Relaxed surfaces of Cu2CdSnSe4 (I-42m)

Miller indices refer to the conventional cell with roughly a = 5.8 Å, c = 11.4 Å. A slab's termination, or an adsorbate's site, needn't be the most stable one. Unless it was free, the lattice is the bulk crystal's, which may come from another functional.

A (001) slab (3 Cd, 6 Cu, 12 Se and 3 Sn atoms), relaxed in r2SCAN+rVV10:
24
Lattice="5.8243 0 0 0 5.8243 0 0 0 31.485" pbc="T T F"
Se 1.641 1.384 8.401
Cu 0 2.912 8.375
Se 4.183 4.44 8.401
Cd 0 0 9.996
Sn 2.912 2.912 10.042
Se 4.342 1.488 11.646
Se 1.482 4.337 11.646
Cu 2.912 0 12.887
Cu 0 2.912 12.894
Se 1.424 1.423 14.138
Se 4.4 4.402 14.138
Sn 0 0 15.742
Cd 2.912 2.912 15.742
Se 4.4 1.423 17.347
Se 1.424 4.402 17.347
Cu 2.912 0 18.598
Cu 0 2.912 18.591
Se 1.482 1.488 19.839
Se 4.342 4.337 19.839
Sn 2.912 2.912 21.443
Cd 0 0 21.488
Se 4.183 1.384 23.084
Cu 0 2.912 23.11
Se 1.641 4.44 23.084

A (112) slab (4 Cd, 8 Cu, 16 Se and 4 Sn atoms), relaxed in r2SCAN+rVV10 with the first 16 atoms held:
32
Lattice="7.0335 0 0 0 8.2368 0 0 0 25.3358" pbc="T T F"
Cd 2.211 0 10.529
Cu 5.727 2.059 10.529
Sn 2.211 4.118 10.529
Cu 5.727 6.178 10.529
Se 6.763 4.118 11.221
Se 6.71 0 11.295
Se 3.512 2.105 11.469
Se 3.512 6.132 11.469
Sn 6.833 0 13.867
Cu 3.316 2.059 13.867
Cd 6.833 4.118 13.867
Cu 3.316 6.178 13.867
Se 4.352 0 14.559
Se 4.298 4.118 14.633
Se 1.101 2.014 14.807
Se 1.101 6.223 14.807
Sn 4.752 0 6.58
Cu 1.207 1.992 7.833
Cu 1.207 6.245 7.833
Se 2.385 0 7.851
Se 2.191 4.118 7.903
Cd 4.819 4.118 7.889
Se 5.939 1.856 8.125
Se 5.939 6.381 8.125
Cu 0.895 2.055 17.242
Sn 4.362 4.118 17.242
Cu 0.895 6.182 17.242
Cd 4.266 0 17.301
Se 1.757 0 17.988
Se 1.895 4.118 17.957
Se 5.659 2.108 18.11
Se 5.659 6.129 18.11

A (102) slab (6 Cd, 12 Cu, 24 Se and 6 Sn atoms), relaxed in r2SCAN+rVV10:
48
Lattice="5.8243 0 0 0 16.301 0 0 0 24.8686" pbc="T T F"
Se 1.319 6.062 7.05
Se 1.608 2.324 7.132
Se 1.424 14.18 7.27
Sn 5.804 8.277 7.363
Se 1.601 10.258 7.379
Cd 0.409 0.241 7.904
Cu 0.359 4.133 7.911
Cu 0.408 12.162 7.98
Cu 2.677 1.956 9.184
Cd 2.811 6.087 9.211
Se 4.274 12.009 9.243
Se 4.281 3.841 9.277
Sn 2.88 14.185 9.344
Cu 2.842 10.056 9.394
Se 4.37 8.216 9.547
Se 4.198 0.097 9.565
Se 1.362 1.862 11.256
Se 1.413 9.953 11.336
Sn 5.745 3.995 11.385
Cd 5.772 12.164 11.436
Cu 5.759 16.219 11.407
Se 1.375 6.123 11.499
Cu 5.767 8.049 11.499
Se 1.447 14.338 11.503
Cd 2.86 1.883 13.432
Cu 2.855 5.998 13.369
Se 4.287 7.923 13.369
Se 4.359 16.01 13.366
Se 4.325 4.094 13.533
Sn 2.833 10.052 13.484
Cu 2.847 14.129 13.462
Se 4.275 12.185 13.613
Se 1.458 5.83 15.321
Se 1.286 13.95 15.304
Cu 5.754 3.991 15.474
Sn 5.792 16.163 15.524
Se 1.362 2.037 15.626
Se 1.368 10.206 15.591
Cd 5.724 7.959 15.657
Cu 5.589 12.091 15.684
Cu 3.32 1.885 16.889
Cu 3.271 9.914 16.958
Cd 3.321 13.806 16.965
Se 4.514 3.788 17.489
Sn 2.892 5.77 17.506
Se 4.336 16.168 17.599
Se 4.52 11.723 17.737
Se 4.231 7.985 17.819

A (211) slab (5 Cd, 10 Cu, 20 Se and 5 Sn atoms), relaxed in r2SCAN+rVV10 with the first 14 atoms held:
40
Lattice="7.0335 0 0 -0.2009 10.8293 0 0 0 26.7571" pbc="T T F"
Cu 1.105 2.305 11.314
Se 2.28 8.623 11.686
Sn 6.833 9.263 11.949
Se 0.909 4.505 12.269
Cu 5.727 5.392 12.584
Se 0.123 0.813 12.928
Cd 4.622 1.521 13.219
Se 5.531 7.628 13.454
Cu 3.316 8.48 13.854
Se 4.691 3.969 14.225
Sn 2.211 4.609 14.489
Se 3.119 10.681 14.808
Cu 1.105 0.738 15.123
Se 2.333 6.988 15.467
Se 3.154 2.435 7.343
Se 2.641 10.759 7.654
Cu 1.5 3.842 8.144
Se 1.136 6.137 8.068
Cd 0.321 10.689 8.734
Se 6.965 2.389 9.197
Cu 6.274 6.725 9.264
Sn 4.505 3.044 9.504
Se 5.58 9.036 9.675
Cu 3.145 10.113 9.907
Se 4.659 5.444 10.416
Cd 2.04 6.202 10.473
Se 3.286 1.409 11.04
Cd 6.765 7.517 15.752
Se 0.886 2.975 15.999
Cu 5.641 3.783 16.463
Se 6.791 10.083 16.585
Sn 4.322 10.769 17.095
Se 5.523 5.977 17.475
Cu 3.198 6.936 17.805
Cd 2.568 3.474 17.924
Se 4.843 2.254 18.13
Cu 1.234 9.29 18.143
Se 3.398 9.14 18.821
Sn 0.26 7.049 19.155
Se 2.277 5.463 19.501

A (111) slab (6 Cd, 12 Cu, 24 Se and 6 Sn atoms), relaxed in r2SCAN+rVV10 with the first 19 atoms held:
48
Lattice="8.2368 0 0 -4.1184 12.1242 0 0 0 25.4979" pbc="T T F"
Se 4.118 3.137 10.561
Cd 0 10.725 11.064
Sn 4.118 10.725 11.064
Se 2.014 0.111 11.609
Se 6.223 0.111 11.609
Cu -2.059 7.344 12.032
Cu 2.059 7.344 12.032
Se 4.118 8.531 12.412
Se 0 8.5 12.498
Cd 0 3.964 13
Sn 4.118 3.964 13
Se 2.105 5.474 13.546
Se 6.132 5.474 13.546
Cu 2.059 0.583 13.969
Cu 6.178 0.583 13.969
Se 4.118 1.769 14.349
Se 0 1.739 14.434
Sn 0 9.326 14.937
Cd 4.118 9.326 14.937
Sn 4.118 0.181 6.797
Se 2.223 1.803 7.7
Se 6.014 1.803 7.7
Cd 0 0.562 7.903
Se 4.118 10.075 8.546
Se 0 10.156 8.474
Sn 0 5.199 8.569
Cu -2.009 9.019 8.798
Cu 2.009 9.019 8.798
Cd 4.118 5.619 9.717
Se -1.878 6.853 9.668
Se 1.878 6.853 9.668
Cu 2.01 2.006 10.07
Cu 6.227 2.006 10.07
Se 0 3.283 10.46
Se -2.03 10.856 15.429
Se 2.03 10.856 15.429
Cu 2.081 6.079 15.9
Cu 6.156 6.079 15.9
Se 0 7.216 16.351
Se 4.118 7.167 16.363
Sn 0 2.698 16.865
Cd 4.118 2.543 16.991
Se 2.025 4.139 17.362
Se 6.212 4.139 17.362
Cu -2.032 11.988 17.477
Cu 2.032 11.988 17.477
Se 0 0.529 18.238
Se 4.118 0.315 18.378

A (110) slab (3 Cd, 6 Cu, 12 Se and 3 Sn atoms), relaxed in r2SCAN+rVV10 with the first 8 atoms held:
24
Lattice="7.0335 0 0 -2.2105 6.6771 0 0 0 24.7215" pbc="T T F"
Cd 0 0 11.308
Se 2.534 0.766 11.308
Sn 2.411 3.339 11.308
Se 4.892 4.031 11.308
Se 1.11 4.279 13.322
Cu 3.517 0 13.368
Se 5.732 0.94 13.413
Cu -1.105 3.339 13.368
Sn 6.952 0.059 6.895
Se 2.515 0.534 7.132
Se 5.106 4.121 7.132
Cd 2.862 3.013 7.67
Cu 3.549 0.027 9.221
Se 5.788 0.9 9.179
Cu 5.913 3.299 9.221
Se 1.134 4.261 9.271
Se 2.433 0.81 15.354
Se 4.819 4.112 15.354
Sn 7.006 0.02 15.477
Cd 2.21 3.484 15.679
Cu -0.775 3.142 16.944
Cu 1.597 6.426 16.944
Se 5.764 0.917 17.495
Se 0.981 4.372 17.757

A (101) slab (6 Cd, 12 Cu, 24 Se and 6 Sn atoms), relaxed in r2SCAN+rVV10 with the first 22 atoms held:
48
Lattice="7.0335 0 0 -2.2105 10.6032 0 0 0 29.9407" pbc="T T F"
Se 1.302 4.171 11.782
Se 3.713 9.473 11.782
Cd 4.622 1.097 12.377
Cd 0 6.398 12.377
Se 2.088 0.615 12.972
Se 4.499 5.916 12.972
Cu 1.105 2.696 13.674
Cu 3.517 7.998 13.674
Se 5.924 2.14 14.433
Se 1.302 7.441 14.433
Sn 4.622 4.296 14.97
Sn 0 9.598 14.97
Se 2.141 3.86 15.508
Se 4.553 9.162 15.508
Cu 5.727 0.594 16.267
Cu 1.105 5.896 16.267
Se 5.924 5.268 16.969
Se 1.302 10.57 16.969
Cd 2.211 2.194 17.564
Cd 4.622 7.495 17.564
Se -0.324 1.711 18.159
Se 2.088 7.013 18.159
Se -0.001 4.964 7.729
Se 2.224 9.767 7.742
Cd 4.431 10.558 8.569
Cu 4.021 1.076 8.983
Se 3.515 6.173 9.029
Cu -1.23 6.44 9.062
Se 1.578 1.302 9.25
Sn 0.09 3.46 9.652
Sn 2.33 8.222 9.891
Se 4.687 2.807 10.354
Se -0.208 8.111 10.364
Cu 3.49 4.887 11.019
Cu -1.179 10.261 10.993
Cu 5.925 3.854 18.925
Cu 1.217 9.122 18.96
Se 3.592 3.284 19.505
Se -1.096 8.58 19.608
Sn 2.066 5.261 20.086
Sn 6.949 0.231 20.252
Se 2.134 10.587 20.684
Cu 5.411 6.666 20.836
Se -0.254 4.775 20.932
Cu 2.635 1.776 20.963
Cd 2.532 8.31 21.537
Se 3.477 6.109 22.123
Se 0.958 1.088 22.323

A (111) slab (6 Cd, 12 Cu, 24 Se and 6 Sn atoms), relaxed in r2SCAN+rVV10 with the first 20 atoms held:
48
Lattice="8.2368 0 0 -4.1184 12.1242 0 0 0 25.5776" pbc="T T F"
Se -2.014 6.873 10.641
Se 2.014 6.873 10.641
Cu 2.059 1.982 11.064
Cu 6.178 1.982 11.064
Se 0 3.168 11.444
Se 4.118 3.137 11.529
Cd 0 10.725 12.032
Sn 4.118 10.725 12.032
Se 2.014 0.111 12.577
Se 6.223 0.111 12.577
Cu -2.059 7.344 13
Cu 2.059 7.344 13
Se 4.118 8.531 13.38
Se 0 8.5 13.466
Cd 0 3.964 13.969
Sn 4.118 3.964 13.969
Se 2.105 5.474 14.514
Se 6.132 5.474 14.514
Cu 2.059 0.583 14.937
Cu 6.178 0.583 14.937
Se 4.118 4.735 7.359
Sn 0 12.123 7.518
Se 0 4.71 7.59
Cu 2.11 3.733 7.815
Cu 6.127 3.733 7.815
Se 2.25 1.554 8.693
Se 5.987 1.554 8.693
Cd 0 0.379 8.77
Se 0 10.174 9.406
Se 4.118 9.971 9.513
Cu -1.973 8.991 9.686
Cu 1.973 8.991 9.686
Cd 4.118 5.328 9.885
Sn 0 5.369 10.036
Se 4.118 1.777 15.345
Se 0 1.763 15.429
Sn 0 9.362 15.926
Cd 4.118 9.215 16.036
Se -2.023 10.826 16.435
Se 2.023 10.826 16.435
Cu -2.068 6.149 16.868
Cu 2.068 6.149 16.868
Se 0 7.253 17.356
Cd 4.118 3.289 17.504
Se 4.118 7.076 17.546
Sn 0 2.645 17.905
Se 1.931 4.27 18.412
Se 6.306 4.27 18.412

A (215) slab (6 Cd, 12 Cu, 24 Se and 6 Sn atoms), relaxed in r2SCAN+rVV10 with the first 19 atoms held:
48
Lattice="10.8312 0 0 -3.0014 10.407 0 0 0 24.5869" pbc="T T F"
Se 7.744 6.343 10.533
Sn 1.435 2.18 10.622
Se 9.89 3.171 10.672
Cu 0.718 9.239 11.051
Se -1.486 10.136 11.41
Cd 3.001 5.891 11.48
Se 0.556 6.898 11.587
Cu 5.285 2.543 11.909
Se 3.046 3.358 12.249
Sn 4.567 9.602 12.338
Se 5.192 0.186 12.388
Cu 6.851 6.254 12.767
Se 4.647 7.151 13.126
Cd 9.135 2.906 13.196
Se 6.689 3.913 13.303
Cu -2.414 9.965 13.624
Se 9.18 0.374 13.965
Sn -0.13 6.617 14.053
Se 8.324 7.608 14.104
Se -2.314 8.919 7.238
Se 0.031 5.274 7.722
Se 2.036 2.253 8.137
Sn -0.38 7.69 8.111
Cu 2.173 4.598 8.332
Sn 6.522 5.234 8.409
Se 1.647 9.134 8.745
Cd 4.345 1.327 8.795
Se 3.956 5.93 8.983
Cu 3.748 8.206 9.167
Se 6.203 2.84 9.679
Cd 7.709 8.855 9.742
Se 5.265 9.841 9.838
Cu 8.226 1.76 9.93
Cu -0.837 5.633 9.961
Cu 2.435 2.987 14.562
Se 0.11 4.117 14.695
Cd 1.234 10.298 14.95
Se 1.841 0.842 15.171
Cu 3.77 6.95 15.425
Se 1.457 7.734 15.647
Sn 5.889 3.507 15.749
Cu 4.748 10.279 15.755
Se 3.589 4.588 15.86
Cu 9.217 4.384 16.108
Cd 6.87 7.066 16.243
Se 5.96 1.104 16.589
Se 4.838 8.336 17.02
Se 7.43 4.767 17.404

A (213) slab (5 Cd, 10 Cu, 20 Se and 5 Sn atoms), relaxed in r2SCAN+rVV10 with the first 14 atoms held:
40
Lattice="7.0335 0 0 2.4115 12.7983 0 0 0 24.9446" pbc="T T F"
Se 4.553 11.747 10.544
Cd 4.622 3.105 10.95
Se 5.924 0.828 11.309
Cu 1.105 5.093 11.487
Se 2.088 2.905 11.69
Sn 4.622 7.081 12.024
Se 5.924 4.891 12.407
Cu 8.139 9.069 12.562
Se 2.141 6.9 12.693
Cd 4.622 11.056 13.099
Se 5.924 8.779 13.457
Cu 5.727 0.246 13.636
Se 2.088 10.857 13.838
Sn 2.211 2.234 14.173
Sn 7.08 3.833 7.169
Se 7.252 12.649 7.367
Cu 3.446 1.619 7.849
Se 1.131 1.597 8.007
Se 4.581 3.645 8.344
Cu 3.492 5.599 8.87
Se 1.18 5.412 9.098
Cd 7.103 7.673 9.342
Se 4.482 7.661 9.454
Sn 7.029 12.019 9.748
Cu 3.564 9.758 9.929
Se 8.28 9.769 10.24
Cu 1.054 1.214 10.311
Se 3.508 0.009 14.606
Se 6.669 2.283 14.686
Cu 5.496 4.515 14.753
Cd 1.934 6.051 15.284
Se 3.413 3.863 15.682
Cu 5.723 8.05 15.791
Se 6.594 5.915 16.247
Cd 6.956 0.42 16.301
Sn 2.078 9.798 16.261
Cu 5.339 11.473 16.439
Se 3.475 7.751 16.618
Se 6.726 9.749 17.143
Se 3.368 11.517 17.764

A (321) slab (7 Cd, 14 Cu, 28 Se and 7 Sn atoms), relaxed in r2SCAN+rVV10 with the first 23 atoms held:
56
Lattice="7.0335 0 0 2.0096 17.1932 0 0 0 26.9563" pbc="T T F"
Cu 1.105 2.748 11.369
Se 6.955 12.222 11.586
Cd 4.421 12.965 11.769
Se 0.909 5.066 11.988
Cu 5.727 5.989 12.169
Se 4.49 15.535 12.403
Sn 2.01 16.207 12.569
Se 5.531 8.329 12.699
Cu 3.316 9.231 12.969
Se 7.156 1.511 13.185
Cd 4.622 2.255 13.369
Se 3.119 11.548 13.588
Cu 7.938 12.472 13.769
Se 4.691 4.824 14.003
Sn 2.211 5.496 14.168
Se 7.741 14.812 14.299
Cu 5.526 15.714 14.568
Se 2.333 7.994 14.785
Cd 6.833 8.738 14.968
Se 3.32 0.838 15.187
Cu 1.105 1.762 15.368
Se 6.902 11.307 15.602
Sn 4.421 11.979 15.768
Se 3.408 2.898 7.18
Se 7.714 5.941 7.73
Cu 1.486 3.806 8.022
Se 5.573 9.311 8.745
Cu 6.016 7.009 8.79
Se 7.122 2.39 9.239
Sn 4.707 3.237 9.27
Se 3.202 12.575 9.48
Cu 3.657 10.345 9.622
Cd 2.01 6.398 9.894
Se 4.582 5.704 10.103
Cu 8.393 13.622 10.343
Se 7.909 15.915 10.308
Se 2.244 8.911 10.84
Sn 6.819 9.715 10.918
Se 3.361 1.91 11.084
Cu 5.928 16.834 11.099
Se 1 4.133 15.983
Cd 2.434 15.61 16.127
Cu 5.706 4.935 16.203
Se 4.708 14.421 16.461
Se 5.732 7.285 16.85
Cu 3.36 8.084 16.914
Se 0.12 0.673 17.255
Se 2.946 10.659 17.434
Sn 4.542 1.045 17.585
Cd 2.905 4.909 17.686
Cu 7.559 10.531 17.711
Se 5.05 3.599 18.068
Cd 4.69 9.373 18.805
Se 2.633 7.128 18.997
Sn 7.02 7.073 19.341
Se 6.964 9.759 19.806

A (323) slab (7 Cd, 14 Cu, 28 Se and 7 Sn atoms), relaxed in r2SCAN+rVV10 with the first 21 atoms held:
56
Lattice="10.8312 0 0 -4.4369 12.0113 0 0 0 24.6797" pbc="T T F"
Cd 1.696 10.276 10.535
Se 0.941 7.751 10.783
Cu -2.153 11.56 10.907
Se -3.046 9.327 10.981
Sn 9.265 0.834 11.278
Se 4.142 10.377 11.543
Cu 5.416 2.118 11.65
Se 0.051 11.914 11.806
Cd 1.566 3.403 12.022
Se 0.811 0.878 12.27
Cu 8.547 4.687 12.393
Se 7.654 2.453 12.468
Sn 4.698 5.972 12.765
Se 4.012 3.503 13.03
Cu 0.848 7.256 13.137
Se -0.08 5.041 13.293
Cd -3.001 8.541 13.508
Se 7.074 6.016 13.757
Cu 3.98 9.825 13.88
Se 3.087 7.591 13.954
Sn 0.13 11.11 14.252
Se -2.093 8.62 7.37
Se 6.269 9.035 7.613
Sn 3.151 2.647 7.705
Cu -0.703 10.403 7.933
Se 1.6 10.648 7.932
Cd 6.373 11.519 8.285
Cu 6.743 0.732 8.549
Se 2.432 0.245 8.607
Se 9.067 1.426 8.73
Cu -0.682 3.469 9.221
Se 5.365 2.5 9.254
Se 1.574 4.027 9.418
Cd 6.224 4.871 9.614
Sn -1.447 7.744 9.766
Se 8.754 5.22 10.013
Cu 2.411 6.116 9.985
Cu 5.625 9.161 9.952
Se 4.632 6.829 10.283
Se -0.54 8.613 14.451
Cu 0.754 0.302 14.654
Se 6.169 10.076 14.867
Cd 7.533 1.721 15.111
Se 2.478 11.123 15.222
Cu 3.826 2.811 15.38
Se 2.955 0.586 15.539
Sn -0.089 4.097 15.72
Se 10.072 1.663 15.926
Cu 6.87 5.503 16.189
Cd 3.506 6.25 16.187
Cu -1.478 7.494 16.22
Se 5.922 3.314 16.344
Se 2.248 4.094 16.768
Sn 7.144 8.717 16.938
Se -1.718 5.455 17.173
Se 5.5 6.881 17.663
